Relaxed crystal structures

CaB2O4 (P21/c), relaxed in HSE06:
{"group": "P2_1/c", "cell": {"a": 7.367, "b": 7.611, "c": 8.955, "beta": 92.31}, "sites": [["Ca", "4e", 0.5109, 0.2162, 0.3734], ["Ca", "4e", 0.0335, 0.2529, 0.3516], ["B", "4e", 0.3032, 0.0711, 0.1299], ["B", "4e", 0.3171, 0.932, 0.8627], ["B", "4e", 0.1897, 0.095, 0.6159], ["B", "4e", 0.1936, 0.9008, 0.3751], ["O", "4e", 0.4923, 0.0176, 0.1693], ["O", "4e", 0.9942, 0.1502, 0.5923], ["O", "4e", 0.252, 0.0592, 0.971], ["O", "4e", 0.261, 0.051, 0.4688], ["O", "4e", 0.1884, 0.9525, 0.2161], ["O", "4e", 0.2086, 0.9454, 0.7187], ["O", "4e", 0.2833, 0.2538, 0.1826], ["O", "4e", 0.3146, 0.7488, 0.9101]]}

CaB2O4 (Pccn), relaxed in HSE06:
{"group": "Pccn", "cell": {"a": 8.36, "b": 13.887, "c": 5.004}, "sites": [["Ca", "8e", 0.3848, 0.1434, 0.1207], ["B", "8e", 0.5369, 0.1373, 0.6249], ["B", "8e", 0.7458, 0.0507, 0.3707], ["O", "8e", 0.3954, 0.1858, 0.6285], ["O", "8e", 0.7414, -0.008, 0.1209], ["O", "8e", 0.6012, 0.1096, 0.3866], ["O", "8e", 0.889, 0.1133, 0.358]]}

CaB2O4 (Pna21), relaxed in r2SCAN:
{"group": "Pna2_1", "cell": {"a": 8.955, "b": 7.299, "c": 7.593}, "sites": [["Ca", "4a", 0.6257, 0.5272, 0.196], ["Ca", "4a", 0.1161, 0.4796, 0.2519], ["B", "4a", 0.3831, 0.3168, 0.0607], ["B", "4a", 0.1281, 0.3119, 0.8934], ["B", "4a", 0.377, 0.1962, 0.3913], ["B", "4a", 0.1238, 0.1972, 0.5613], ["O", "4a", 0.4111, 0.5087, 0.006], ["O", "4a", 0.146, 0.5048, 0.8316], ["O", "4a", 0.222, 0.2678, 0.0494], ["O", "4a", 0.4684, 0.2069, 0.9344], ["O", "4a", 0.2369, 0.283, 0.4465], ["O", "4a", 0.4826, 0.1971, 0.5438], ["O", "4a", 0.4419, 0.2935, 0.2408], ["O", "4a", 0.1776, 0.1958, 0.7452]]}
